Relaxed structures: I-42d AgAlTe2(101) on P6222 CrSi2(10-10)

2 cells of AgAlTe2(101) on 3 of CrSi2(10-10), with [010] along [0001]; the film is strained by −0.4% and −3.8% in the plane and +2.0% along its normal. The learned potential PET-MAD placed the film on the substrate, for up to three pairs of terminations. DFT then relaxed up to 6 Å on each side of the interface, with the rest of the substrate held and the rest of the film rigid, and the same atoms of each slab alone.

The interface (16 Ag, 16 Al, 54 Cr, 108 Si and 32 Te atoms), relaxed in r2SCAN+rVV10:
226
Lattice="0 6.3101 0 -13.0823 0 0 0 0 60.48" pbc="T T F"
Cr -11.972 0.028 7.671
Cr -7.612 0.028 7.671
Cr -3.251 0.028 7.671
Si -10.937 2.088 8.079
Si -6.576 2.088 8.079
Si -2.215 2.088 8.079
Si -9.769 0.008 8.618
Si -5.408 0.008 8.618
Si -1.047 0.008 8.618
Si -12.19 4.188 8.577
Si -7.829 4.188 8.577
Si -3.469 4.188 8.577
Cr -8.744 2.137 9.433
Cr -4.384 2.137 9.433
Cr -0.023 2.137 9.433
Si -11.957 6.266 9.976
Si -7.596 6.266 9.976
Si -3.236 6.266 9.976
Si -9.841 4.228 10.051
Si -5.481 4.228 10.051
Si -1.12 4.228 10.051
Si -10.911 2.101 10.591
Si -6.55 2.101 10.591
Si -2.189 2.101 10.591
Cr -11.994 4.21 11.325
Cr -7.633 4.21 11.325
Cr -3.273 4.21 11.325
Cr -9.805 6.309 11.306
Cr -5.445 6.309 11.306
Cr -1.084 6.309 11.306
Si -8.727 2.105 11.902
Si -4.366 2.105 11.902
Si -0.005 2.105 11.902
Si -11.998 0.006 12.525
Si -7.638 0.006 12.525
Si -3.277 0.006 12.525
Si -9.803 4.206 12.547
Si -5.443 4.206 12.547
Si -1.082 4.206 12.547
Cr -10.902 2.103 13.175
Cr -6.541 2.103 13.175
Cr -2.18 2.103 13.175
Si -9.809 0 13.803
Si -5.448 0 13.803
Si -1.087 0 13.803
Si -11.995 4.207 13.803
Si -7.635 4.207 13.803
Si -3.274 4.207 13.803
Si -8.722 2.103 14.43
Si -4.361 2.103 14.43
Si 0 2.103 14.43
Cr -11.992 0 15.064
Cr -7.631 0 15.064
Cr -3.271 0 15.064
Cr -9.812 4.207 15.064
Cr -5.451 4.207 15.064
Cr -1.09 4.207 15.064
Si -10.902 2.103 15.697
Si -6.541 2.103 15.697
Si -2.18 2.103 15.697
Si -9.815 0 16.324
Si -5.454 0 16.324
Si -1.093 0 16.324
Si -11.989 4.207 16.324
Si -7.628 4.207 16.324
Si -3.267 4.207 16.324
Cr -8.722 2.103 16.952
Cr -4.361 2.103 16.952
Cr 0 2.103 16.952
Si -11.989 0 17.579
Si -7.628 0 17.579
Si -3.267 0 17.579
Si -9.815 4.207 17.579
Si -5.454 4.207 17.579
Si -1.093 4.207 17.579
Si -10.902 2.103 18.207
Si -6.541 2.103 18.207
Si -2.18 2.103 18.207
Cr -9.812 0 18.84
Cr -5.451 0 18.84
Cr -1.09 0 18.84
Cr -11.992 4.207 18.84
Cr -7.631 4.207 18.84
Cr -3.271 4.207 18.84
Si -8.722 2.103 19.473
Si -4.361 2.103 19.473
Si 0 2.103 19.473
Si -11.995 0 20.101
Si -7.635 0 20.101
Si -3.274 0 20.101
Si -9.809 4.207 20.101
Si -5.448 4.207 20.101
Si -1.087 4.207 20.101
Cr -10.902 2.103 20.728
Cr -6.541 2.103 20.728
Cr -2.18 2.103 20.728
Si -9.809 0 21.356
Si -5.448 0 21.356
Si -1.087 0 21.356
Si -11.995 4.207 21.356
Si -7.635 4.207 21.356
Si -3.274 4.207 21.356
Si -8.722 2.103 21.983
Si -4.361 2.103 21.983
Si 0 2.103 21.983
Cr -11.992 0 22.617
Cr -7.631 0 22.617
Cr -3.271 0 22.617
Cr -9.812 4.207 22.617
Cr -5.451 4.207 22.617
Cr -1.09 4.207 22.617
Si -10.902 2.103 23.25
Si -6.541 2.103 23.25
Si -2.18 2.103 23.25
Si -9.815 0 23.877
Si -5.454 0 23.877
Si -1.093 0 23.877
Si -11.989 4.207 23.877
Si -7.628 4.207 23.877
Si -3.267 4.207 23.877
Cr -8.72 2.105 24.494
Cr -4.36 2.113 24.507
Cr -0.001 2.111 24.5
Si -11.994 0 25.122
Si -7.628 0.001 25.119
Si -3.262 0.006 25.133
Si -9.817 4.191 25.126
Si -5.449 4.199 25.136
Si -1.093 4.197 25.147
Si -10.913 2.089 25.768
Si -6.546 2.102 25.766
Si -2.179 2.104 25.797
Cr -11.988 4.189 26.39
Cr -7.626 4.208 26.382
Cr -3.261 4.218 26.42
Cr -9.812 6.297 26.365
Cr -5.451 6.304 26.358
Cr -1.088 6.303 26.37
Si -8.729 2.092 27.038
Si -4.363 2.112 27.055
Si -0.014 2.098 27.107
Si -12.035 6.285 27.601
Si -7.672 6.287 27.614
Si -3.285 6.305 27.639
Si -9.764 4.205 27.657
Si -5.459 4.205 27.688
Si -1.082 4.245 27.716
Cr -6.58 2.081 28.223
Cr -10.912 2.056 28.256
Cr -2.222 2.068 28.293
Si -5.509 0.012 28.819
Si -11.974 4.175 28.936
Si -9.93 6.262 28.961
Si -3.22 4.199 29.139
Si -1.252 6.3 29.133
Si -7.611 4.259 29.172
Si -8.718 2.163 29.52
Si -0.043 2.113 29.647
Si -4.506 2.193 29.595
Cr -9.847 4.176 29.997
Cr -0.992 4.221 30.106
Cr -5.467 4.375 30.099
Ag -10.75 1.558 31.046
Ag -0.306 0.37 31.541
Ag -2.923 5.435 31.508
Te -5.196 0.542 31.78
Te -11.787 4.143 31.813
Ag -7.621 4.829 31.778
Te -9.16 0.484 33.177
Te -2.286 3.345 33.199
Al -4.462 2.013 33.854
Al -11.099 5.299 34.052
Te -6.503 3.624 34.287
Te -0.109 0.477 34.412
Al -2.001 5.138 35.131
Al -8.43 2.078 35.159
Te -3.952 0.426 35.842
Te -10.461 3.569 35.865
Ag -12.594 1.982 36.622
Ag -6.053 5.137 36.622
Te -8.021 0.637 37.329
Te -1.48 3.792 37.329
Ag -3.472 2.012 38.033
Ag -10.013 5.167 38.033
Te -12.07 0.491 38.89
Te -5.529 3.646 38.89
Al -7.479 2.038 39.468
Al -0.938 5.193 39.468
Te -2.947 0.362 40.185
Te -9.488 3.517 40.185
Al -11.48 2.029 40.92
Al -4.939 5.184 40.92
Te -6.869 0.506 41.501
Te -0.328 3.661 41.501
Ag -2.354 1.982 42.341
Ag -8.895 5.137 42.341
Te -10.863 0.637 43.048
Te -4.322 3.792 43.048
Ag -6.314 2.012 43.752
Ag -12.855 5.167 43.752
Te -1.83 0.491 44.609
Te -8.371 3.646 44.609
Al -10.321 2.038 45.188
Al -3.78 5.193 45.188
Te -5.79 0.362 45.905
Te -12.331 3.517 45.905
Al -1.24 2.029 46.639
Al -7.781 5.184 46.639
Te -9.711 0.506 47.221
Te -3.17 3.661 47.221
Ag -5.254 2.037 48.071
Ag -11.795 5.193 48.071
Te -0.732 0.648 48.783
Te -7.273 3.803 48.783
Ag -9.106 1.856 49.555
Ag -2.565 5.011 49.555
Te -4.723 0.371 50.225
Te -11.264 3.526 50.225
Al -0.263 2.058 50.963
Al -6.805 5.213 50.963
Al -4.355 2.471 51.63
Al -10.896 5.626 51.63
Te -8.647 0.486 51.915
Te -2.105 3.641 51.915
Te -12.787 0.422 52.88
Te -6.246 3.578 52.88

The strained slab of I-42d AgAlTe2(101) alone (16 Ag, 16 Al and 32 Te atoms), relaxed in r2SCAN+rVV10:
64
Lattice="0 6.3101 0 -13.0823 0 0 0 0 35.84" pbc="T T F"
Te -5.081 1.129 7.099
Te -11.622 4.284 7.099
Ag -10.108 2.317 7.913
Ag -3.567 5.472 7.913
Ag -12.938 2.385 8.543
Ag -6.396 5.54 8.543
Te -8.929 0.309 9.127
Te -2.388 3.464 9.127
Al -4.503 1.918 9.496
Al -11.044 5.074 9.496
Te -13 0.312 10.322
Te -6.459 3.467 10.322
Al -8.513 2.019 11.064
Al -1.972 5.174 11.064
Te -3.931 0.468 11.619
Te -10.472 3.623 11.619
Ag -12.527 1.956 12.483
Ag -5.986 5.111 12.483
Te -7.954 0.611 13.19
Te -1.413 3.766 13.19
Ag -3.404 1.986 13.895
Ag -9.945 5.141 13.895
Te -12.003 0.465 14.751
Te -5.461 3.62 14.751
Al -7.411 2.012 15.33
Al -0.87 5.168 15.33
Te -2.88 0.336 16.047
Te -9.421 3.491 16.047
Al -11.413 2.003 16.782
Al -4.872 5.159 16.782
Te -6.801 0.481 17.363
Te -0.26 3.636 17.363
Ag -2.287 1.956 18.202
Ag -8.828 5.111 18.202
Te -10.796 0.611 18.909
Te -4.255 3.766 18.909
Ag -6.247 1.986 19.614
Ag -12.788 5.141 19.614
Te -1.763 0.465 20.471
Te -8.304 3.62 20.471
Al -10.254 2.012 21.049
Al -3.712 5.168 21.049
Te -5.722 0.336 21.766
Te -12.263 3.491 21.766
Al -1.173 2.003 22.501
Al -7.714 5.159 22.501
Te -9.644 0.481 23.082
Te -3.103 3.636 23.082
Ag -5.187 2.012 23.932
Ag -11.728 5.167 23.932
Te -0.665 0.623 24.645
Te -7.206 3.778 24.645
Ag -9.039 1.831 25.416
Ag -2.498 4.986 25.416
Te -4.656 0.346 26.086
Te -11.197 3.501 26.086
Al -0.196 2.032 26.824
Al -6.737 5.187 26.824
Al -4.287 2.446 27.492
Al -10.829 5.601 27.492
Te -8.579 0.461 27.777
Te -2.038 3.616 27.777
Te -12.72 0.397 28.741
Te -6.178 3.552 28.741

The interface (16 Ag, 16 Al, 54 Cr, 108 Si and 32 Te atoms), relaxed in r2SCAN+rVV10:
226
Lattice="0 6.3101 0 -13.0823 0 0 0 0 60.48" pbc="T T F"
Cr -11.972 0.028 7.634
Cr -7.612 0.028 7.634
Cr -3.251 0.028 7.634
Si -10.937 2.088 8.042
Si -6.576 2.088 8.042
Si -2.215 2.088 8.042
Si -12.19 4.188 8.54
Si -7.829 4.188 8.54
Si -3.469 4.188 8.54
Si -9.769 0.008 8.581
Si -5.408 0.008 8.581
Si -1.047 0.008 8.581
Cr -8.744 2.137 9.396
Cr -4.384 2.137 9.396
Cr -0.023 2.137 9.396
Si -11.957 6.266 9.939
Si -7.596 6.266 9.939
Si -3.236 6.266 9.939
Si -9.841 4.228 10.014
Si -5.481 4.228 10.014
Si -1.12 4.228 10.014
Si -10.911 2.101 10.554
Si -6.55 2.101 10.554
Si -2.189 2.101 10.554
Cr -11.994 4.21 11.288
Cr -7.633 4.21 11.288
Cr -3.273 4.21 11.288
Cr -9.805 6.309 11.269
Cr -5.445 6.309 11.269
Cr -1.084 6.309 11.269
Si -8.727 2.105 11.865
Si -4.366 2.105 11.865
Si -0.005 2.105 11.865
Si -11.998 0.006 12.488
Si -7.638 0.006 12.488
Si -3.277 0.006 12.488
Si -9.803 4.206 12.51
Si -5.443 4.206 12.51
Si -1.082 4.206 12.51
Cr -10.902 2.103 13.138
Cr -6.541 2.103 13.138
Cr -2.18 2.103 13.138
Si -9.809 0 13.766
Si -5.448 0 13.766
Si -1.087 0 13.766
Si -11.995 4.207 13.766
Si -7.635 4.207 13.766
Si -3.274 4.207 13.766
Si -8.722 2.103 14.393
Si -4.361 2.103 14.393
Si 0 2.103 14.393
Cr -11.992 0 15.027
Cr -7.631 0 15.027
Cr -3.271 0 15.027
Cr -9.812 4.207 15.027
Cr -5.451 4.207 15.027
Cr -1.09 4.207 15.027
Si -10.902 2.103 15.66
Si -6.541 2.103 15.66
Si -2.18 2.103 15.66
Si -9.815 0 16.287
Si -5.454 0 16.287
Si -1.093 0 16.287
Si -11.989 4.207 16.287
Si -7.628 4.207 16.287
Si -3.267 4.207 16.287
Cr -8.722 2.103 16.915
Cr -4.361 2.103 16.915
Cr 0 2.103 16.915
Si -11.989 0 17.542
Si -7.628 0 17.542
Si -3.267 0 17.542
Si -9.815 4.207 17.542
Si -5.454 4.207 17.542
Si -1.093 4.207 17.542
Si -10.902 2.103 18.17
Si -6.541 2.103 18.17
Si -2.18 2.103 18.17
Cr -9.812 0 18.803
Cr -5.451 0 18.803
Cr -1.09 0 18.803
Cr -11.992 4.207 18.803
Cr -7.631 4.207 18.803
Cr -3.271 4.207 18.803
Si -8.722 2.103 19.436
Si -4.361 2.103 19.436
Si 0 2.103 19.436
Si -11.995 0 20.064
Si -7.635 0 20.064
Si -3.274 0 20.064
Si -9.809 4.207 20.064
Si -5.448 4.207 20.064
Si -1.087 4.207 20.064
Cr -10.902 2.103 20.691
Cr -6.541 2.103 20.691
Cr -2.18 2.103 20.691
Si -9.809 0 21.319
Si -5.448 0 21.319
Si -1.087 0 21.319
Si -11.995 4.207 21.319
Si -7.635 4.207 21.319
Si -3.274 4.207 21.319
Si -8.722 2.103 21.946
Si -4.361 2.103 21.946
Si 0 2.103 21.946
Cr -11.992 0 22.58
Cr -7.631 0 22.58
Cr -3.271 0 22.58
Cr -9.812 4.207 22.58
Cr -5.451 4.207 22.58
Cr -1.09 4.207 22.58
Si -10.902 2.103 23.213
Si -6.541 2.103 23.213
Si -2.18 2.103 23.213
Si -9.815 0 23.84
Si -5.454 0 23.84
Si -1.093 0 23.84
Si -11.989 4.207 23.84
Si -7.628 4.207 23.84
Si -3.267 4.207 23.84
Cr -13.08 2.112 24.458
Cr -8.725 2.106 24.465
Cr -4.362 2.111 24.459
Si -11.99 0.003 25.088
Si -3.267 0.006 25.082
Si -9.818 4.197 25.104
Si -5.457 4.201 25.097
Si -1.088 4.2 25.098
Si -7.629 6.309 25.102
Si -6.546 2.099 25.739
Si -2.175 2.104 25.728
Si -10.92 2.099 25.751
Cr -1.082 0.009 26.316
Cr -3.264 4.213 26.338
Cr -9.806 6.285 26.349
Cr -5.458 6.299 26.335
Cr -11.993 4.206 26.373
Cr -7.628 4.208 26.362
Si -8.729 2.095 26.959
Si -4.373 2.112 26.976
Si -0.009 2.11 27.096
Si -5.449 4.229 27.637
Si -1.096 4.231 27.638
Si -11.989 6.307 27.57
Si -7.677 6.282 27.623
Si -3.328 6.295 27.576
Si -9.788 4.201 27.656
Cr -10.91 2.073 28.198
Cr -6.565 2.075 28.191
Cr -2.234 2.067 28.196
Si -1.158 0.05 28.81
Si -11.997 4.199 28.994
Si -3.232 4.175 28.95
Si -9.912 6.25 28.976
Si -5.572 6.293 28.977
Si -7.587 4.209 29.127
Si -8.76 2.107 29.411
Si -4.4 2.133 29.453
Si -0.134 2.234 29.685
Cr -5.375 4.222 30.012
Cr -1.142 4.444 30.026
Cr -9.888 4.157 30.066
Al -0.304 0.334 31.311
Te -3.222 5.331 31.527
Al -6.966 4.343 31.822
Te -8.925 2.434 31.944
Te -5.15 2.168 32.138
Te -11.25 5.293 32.223
Al -3.017 3.31 33.179
Al -9.516 0.4 33.554
Te -0.951 1.776 33.582
Te -7.398 5.374 34.174
Ag -12.235 3.784 34.387
Ag -5.111 0.574 34.662
Te -3.375 4.82 35.34
Te -10.274 1.954 35.474
Ag -1.455 0.5 35.987
Ag -8.086 3.487 36.095
Te -5.964 1.933 36.935
Te -12.506 5.088 36.935
Al -10.556 0.386 37.514
Al -4.015 3.541 37.514
Te -2.005 2.062 38.231
Te -8.546 5.217 38.231
Al -6.554 0.395 38.966
Al -0.013 3.55 38.966
Te -11.165 1.917 39.547
Te -4.624 5.072 39.547
Ag -2.598 0.442 40.386
Ag -9.139 3.597 40.386
Te -7.171 1.787 41.093
Te -0.63 4.942 41.093
Ag -11.72 0.412 41.798
Ag -5.179 3.567 41.798
Te -3.122 1.933 42.655
Te -9.663 5.088 42.655
Al -7.713 0.386 43.233
Al -1.172 3.541 43.233
Te -12.245 2.062 43.95
Te -5.704 5.217 43.95
Al -3.712 0.395 44.685
Al -10.253 3.55 44.685
Te -8.323 1.917 45.266
Te -1.782 5.072 45.266
Ag -12.838 0.442 46.106
Ag -6.297 3.597 46.106
Te -4.329 1.787 46.813
Te -10.87 4.942 46.813
Ag -8.878 0.412 47.517
Ag -2.337 3.567 47.517
Te -0.276 1.924 48.398
Te -6.817 5.079 48.398
Al -4.849 0.367 48.939
Al -11.39 3.522 48.939
Te -9.34 2.072 49.681
Te -2.799 5.227 49.681
Al -0.839 0.458 50.515
Al -7.38 3.613 50.515
Te -5.253 2.082 50.877
Te -11.794 5.237 50.877
Ag -2.718 3.152 51.457
Ag -9.259 6.307 51.457
Ag -6.431 0.07 52.087
Ag -12.972 3.225 52.087
Te -1.406 1.258 52.907
Te -7.947 4.413 52.907

The strained slab of I-42d AgAlTe2(101) alone (16 Ag, 16 Al and 32 Te atoms), relaxed in r2SCAN+rVV10:
64
Lattice="0 6.3101 0 -13.0823 0 0 0 0 35.84" pbc="T T F"
Te -9.051 2.039 7.102
Te -2.508 5.194 7.102
Te -4.906 1.964 8.072
Te -11.448 5.119 8.072
Al -7.154 3.138 8.352
Al -0.614 6.294 8.352
Al -9.607 0.397 9.015
Al -3.065 3.553 9.015
Te -0.975 2.091 9.746
Te -7.516 5.247 9.746
Ag -5.36 0.603 10.44
Ag -11.901 3.757 10.44
Te -10.073 1.8 11.198
Te -3.533 4.955 11.198
Ag -1.514 0.415 11.884
Ag -8.055 3.57 11.884
Te -5.973 1.958 12.766
Te -12.514 5.113 12.766
Al -10.564 0.411 13.345
Al -4.023 3.566 13.345
Te -2.013 2.087 14.062
Te -8.555 5.242 14.062
Al -6.563 0.42 14.797
Al -0.022 3.575 14.797
Te -11.174 1.943 15.378
Te -4.633 5.098 15.378
Ag -2.606 0.467 16.217
Ag -9.148 3.622 16.217
Te -7.179 1.812 16.924
Te -0.638 4.967 16.924
Ag -11.729 0.437 17.629
Ag -5.188 3.592 17.629
Te -3.131 1.958 18.486
Te -9.672 5.113 18.486
Al -7.722 0.411 19.064
Al -1.181 3.566 19.064
Te -12.253 2.087 19.781
Te -5.712 5.242 19.781
Al -3.721 0.42 20.516
Al -10.262 3.575 20.516
Te -8.332 1.943 21.097
Te -1.791 5.098 21.097
Ag -12.846 0.467 21.937
Ag -6.305 3.622 21.937
Te -4.337 1.812 22.644
Te -10.878 4.967 22.644
Ag -8.887 0.437 23.348
Ag -2.346 3.592 23.348
Te -0.284 1.95 24.229
Te -6.826 5.105 24.229
Al -4.858 0.392 24.77
Al -11.399 3.547 24.77
Te -9.349 2.098 25.512
Te -2.808 5.253 25.512
Al -0.847 0.483 26.346
Al -7.388 3.638 26.346
Te -5.261 2.107 26.708
Te -11.802 5.262 26.708
Ag -9.267 0.022 27.288
Ag -2.726 3.177 27.288
Ag -6.44 0.095 27.918
Ag -12.981 3.25 27.918
Te -1.414 1.283 28.738
Te -7.955 4.439 28.738
